Relaxed surfaces of Ge3Li3MgO8 (R-3m)

Miller indices refer to the conventional cell with roughly a = 5.8 Å, c = 14.3 Å. A slab's termination, or an adsorbate's site, needn't be the most stable one. Unless it was free, the lattice is the bulk crystal's, which may come from another functional.

A (12-32) slab (18 Ge, 18 Li, 6 Mg and 48 O atoms), relaxed in r2SCAN with the first 39 atoms held:
90
Lattice="8.3321 0 0 4.2057 9.3037 0 0 0 26.3269" pbc="T T F"
O 2.035 3.533 10.837
O 4.056 8.478 10.891
O 8.209 5.597 11.549
Li 4.166 0.936 11.705
O 6.301 0.866 11.728
Ge 8.332 0.936 11.705
O 2.031 1.005 11.682
Ge 6.269 5.588 11.705
Li 10.435 5.588 11.705
O 4.329 5.578 11.861
O 8.482 2.697 12.519
Ge 2.09 2.798 12.638
Li 6.256 2.798 12.638
Mg 4.193 7.45 12.638
O 10.503 7.642 12.573
O 6.214 7.258 12.702
O 4.029 2.9 12.756
O 8.182 0.019 13.415
O 6.211 4.73 13.547
Li 2.076 0.009 13.57
Ge 6.242 0.009 13.57
O 2.148 4.591 13.594
Ge 4.179 4.661 13.57
Li 8.345 4.661 13.57
O 4.303 -0.001 13.726
O 2.145 2.064 14.439
O 4.329 6.422 14.385
Mg 4.166 1.871 14.503
Ge 6.269 6.523 14.503
Li 10.435 6.523 14.503
O 6.187 1.679 14.568
O 8.209 6.625 14.622
O 4.029 3.744 15.28
Ge 2.09 3.734 15.436
Li 6.256 3.734 15.436
Li 4.193 8.386 15.436
Ge 8.359 8.386 15.436
O 10.39 8.455 15.413
O 6.327 8.316 15.459
O 4.214 1.502 7.073
Li 9.073 3.95 7.674
Ge 4.307 2.809 8.161
O 2.3 3.187 8.343
O 8.061 7.365 8.266
O 6.203 2.913 8.382
Mg 8.321 9.285 8.408
O 4.509 4.644 8.524
Li 8.146 0.435 8.731
O 1.939 0.361 8.891
O 8.03 4.79 9.009
Ge 6.207 4.533 9.146
O 10.506 9.255 9.077
Li 2.86 4.892 9.382
Ge 2.136 1.92 9.656
Li 6.155 1.681 9.8
O 4.006 1.878 9.789
Ge 8.376 6.629 9.788
Li 5.763 8.101 9.764
O 6.21 6.282 10.022
O 10.274 6.473 10.024
O 8.418 1.827 10.093
Ge 10.447 8.255 10.515
Mg 8.358 3.734 10.704
O 8.612 8.289 10.707
O 6.288 3.895 10.938
O 8.545 3.714 15.553
O 6.34 5.555 16.071
O 4.336 0.941 16.27
Ge 6.212 0.916 16.284
Li 2.045 0.67 16.406
O 8.104 1.108 16.409
O 10.387 5.328 16.426
Mg 8.291 5.745 16.375
Li 4.166 2.738 16.98
O 8.585 7.578 17.016
Ge 8.291 2.812 17.149
O 6.302 2.821 17.233
Li 10.554 7.421 17.166
O 2.013 2.854 17.251
O 4.136 7.593 17.444
Li 6.34 4.909 17.778
Ge 5.896 7.438 17.94
O 8.365 4.479 18.024
O 6.237 0.37 18.093
Mg 8.208 0.062 18.154
Ge 10.234 4.689 18.209
O 6.021 9.236 18.279
Li 1.863 1.591 18.93
O 8.215 1.987 18.879
Ge 6.311 1.95 19.077

A (02-21) slab (15 Ge, 15 Li, 5 Mg and 40 O atoms), relaxed in r2SCAN with the first 26 atoms held:
75
Lattice="5.9011 0 0 -2.9505 9.7407 0 0 0 26.8098" pbc="T T F"
Li 1.475 1.318 11.578
Li 4.426 1.318 11.578
Li 0 6.188 11.578
Mg 2.951 6.188 11.578
O 1.62 4.745 12.102
O 4.281 4.745 12.102
O 2.951 9.641 12.192
O 0 9.572 12.349
Ge 2.951 3.53 12.836
Ge -1.475 8.4 12.836
Ge 1.475 8.4 12.836
O 2.951 7.228 13.324
O 0 7.159 13.481
O 1.62 2.314 13.57
O 4.281 2.314 13.57
Li 0 0.871 14.094
Mg 2.951 0.871 14.094
Li -1.475 5.741 14.094
Li 1.475 5.741 14.094
O -1.331 9.169 14.618
O 1.331 9.169 14.618
O 2.951 4.324 14.708
O 0 4.255 14.865
Ge 1.475 3.083 15.352
Ge 4.426 3.083 15.352
Ge 0 7.953 15.352
O 0 0.577 7.384
O 2.951 0.786 7.484
Li 2.951 2.602 7.88
Ge 0 4.429 7.87
Ge -1.385 9.418 7.995
Ge 1.385 9.418 7.995
O 0 8.121 8.242
O 1.344 3.322 8.627
O 4.557 3.322 8.627
O 2.951 7.981 8.771
Mg 0 1.778 9.056
Li -1.334 6.946 9.206
Li 1.334 6.946 9.206
O 1.293 0.336 9.756
O 4.608 0.336 9.756
O 0 5.258 9.776
O 2.951 5.115 9.853
Ge 1.486 3.995 10.388
Ge 4.415 3.995 10.388
Ge 2.951 8.868 10.374
O 0 2.867 10.81
O 2.951 2.803 11.008
O -1.6 7.645 11.112
O 1.6 7.645 11.112
O 0 1.881 15.692
O 2.951 1.93 15.769
O -1.308 6.768 15.909
O 1.308 6.768 15.909
Mg 0 5.259 16.515
Li 2.951 5.28 16.484
O 1.511 3.997 16.892
O 4.39 3.997 16.892
Li 1.47 0.582 16.973
Li 4.431 0.582 16.973
O 0 8.76 16.996
O 2.951 8.638 17.254
Ge -1.526 7.486 17.829
Ge 1.526 7.486 17.829
O 2.951 6.211 18.139
O 0 6.268 18.193
Li 1.535 4.829 18.564
Li 4.366 4.829 18.564
O 1.301 1.261 18.796
O 4.6 1.261 18.796
Ge 0 2.454 18.89
Mg 2.951 9.469 19.228
Li 0 9.634 19.332
O -1.406 8.3 19.368
O 1.406 8.3 19.368

A (11-20) slab (12 Ge, 12 Li, 4 Mg and 32 O atoms), relaxed in r2SCAN with the first 30 atoms held:
60
Lattice="5.8824 0 0 -0.0375 8.3321 0 0 0 24.7916" pbc="T T F"
Ge 0 0 10.111
Mg 2.941 0 10.111
O 3.135 2.022 10.111
O 5.8 2.031 10.111
Li -0.019 4.166 10.111
O 0.045 6.301 10.111
O 2.71 6.31 10.111
O 4.47 0.144 11.441
O 1.375 8.188 11.441
Li 1.461 2.083 11.586
Ge 4.402 2.083 11.586
Ge 1.442 6.249 11.586
Li 4.384 6.249 11.586
O 4.335 4.022 11.731
O 1.51 4.31 11.731
Li 2.941 0 13.061
O 3.005 2.135 13.061
O 5.67 2.144 13.061
Mg -0.019 4.166 13.061
Ge 2.922 4.166 13.061
O 0.175 6.188 13.061
O 2.84 6.197 13.061
O 4.335 4.022 14.392
O 1.51 4.31 14.392
Li 1.461 2.083 14.536
Ge 4.402 2.083 14.536
Ge 1.442 6.249 14.536
Li 4.384 6.249 14.536
O 4.47 0.144 14.681
O 1.375 8.188 14.681
Li 2.941 0 7.139
Mg -0.019 4.166 7.291
O 5.733 2.229 7.365
O 0.112 6.104 7.365
O 2.954 2.111 7.458
Ge 2.922 4.166 7.508
O 2.89 6.221 7.458
Li 1.345 1.877 8.39
Li 4.499 6.455 8.39
Ge 4.416 2.048 8.534
Ge 1.429 6.284 8.534
O 4.354 4.02 8.617
O 1.491 4.312 8.617
O 4.512 0.126 8.812
O 1.333 8.206 8.812
O 3.023 2.114 15.746
O 2.822 6.219 15.746
O 5.756 2.091 15.761
O 0.088 6.241 15.761
Ge 0 0 16.018
Li -0.019 4.166 16.097
Mg 2.941 0 16.197
O 1.296 0.304 17.242
O 4.549 8.029 17.242
Ge 3.252 2.833 17.437
Ge 2.593 5.499 17.437
O 1.671 3.855 17.461
O 4.173 4.477 17.461
Li 0.584 1.994 17.576
Li 5.261 6.338 17.576

A (0001) slab (18 Ge, 18 Li, 6 Mg and 48 O atoms), relaxed in r2SCAN with the first 36 atoms held:
90
Lattice="5.9011 0 0 0 10.2209 0 0 0 28.7058" pbc="T T F"
Ge 1.475 0.852 11.955
Ge 4.426 0.852 11.955
Ge 2.951 3.407 11.955
Ge 1.475 5.962 11.955
Ge 4.426 5.962 11.955
Ge 0 8.517 11.955
O 0 1.536 13.024
O 1.62 4.342 13.024
O 4.281 4.342 13.024
O 2.951 6.647 13.024
O 1.331 9.453 13.024
O 4.571 9.453 13.024
O 2.951 1.703 13.065
O 0 6.814 13.065
Mg 0 0 14.353
Li 2.951 0 14.353
Li 1.475 2.555 14.353
Li 4.426 2.555 14.353
Li 0 5.11 14.353
Mg 2.951 5.11 14.353
Li 1.475 7.666 14.353
Li 4.426 7.666 14.353
O 0 3.407 15.641
O 2.951 8.517 15.641
O 1.331 0.768 15.682
O 4.571 0.768 15.682
O 2.951 3.574 15.682
O 1.62 5.879 15.682
O 4.281 5.879 15.682
O 0 8.685 15.682
Ge 0 1.703 16.751
Ge 1.475 4.259 16.751
Ge 4.426 4.259 16.751
Ge 2.951 6.814 16.751
Ge 1.475 9.369 16.751
Ge 4.426 9.369 16.751
O 5.713 3.447 6.778
Ge 1.397 7.287 7.004
Ge 4.446 7.243 7.211
Li 1.318 4.237 7.441
Li 2.926 10.144 7.392
Ge 4.474 2.757 7.62
O 2.959 8.264 7.573
O 5.873 8.198 8.003
O 4.37 1.106 8.096
O 2.974 3.364 8.246
O 1.467 5.971 8.238
O 4.453 5.989 8.424
Li 5.888 10.144 8.412
O 1.691 0.277 8.615
Li 2.977 5.168 8.962
Mg 2.711 1.64 9.368
Mg 0.049 6.67 9.46
Li 2.371 9.019 9.582
O 5.887 0.012 11.005
O 2.957 0.216 11.037
O 1.607 2.493 11.04
O 4.282 2.495 11.047
O 2.947 5.088 10.993
O 4.617 7.536 11.017
O 1.311 7.557 10.988
O 0.014 5.226 11.059
Li 5.894 3.388 11.525
O 2.936 10.073 17.585
O 1.328 2.641 17.709
O 4.588 2.644 17.712
O 5.896 4.948 17.657
O 2.96 5.127 17.737
O 1.646 7.776 17.722
O 4.27 7.792 17.732
O 5.897 10.21 17.71
Li 3.024 1.597 18.404
Li 5.896 6.807 18.458
Mg 3.16 8.876 19.242
Mg 0.034 3.194 19.448
Li 2.976 5.224 19.909
O 3.386 0.468 19.953
O 1.317 4.513 20.311
O 4.539 4.292 20.538
O 5.588 6.937 20.461
O 0.191 1.567 20.575
O 2.82 7.77 20.758
Li 0.986 8.202 21.133
Ge 4.657 0.743 21.168
Li 2.022 1.269 21.218
Ge 5.898 5.287 21.204
O 5.236 9.293 21.548
Ge 4.295 7.674 21.812
Li 3.844 3.375 22.018
O 3.676 1.625 22.292
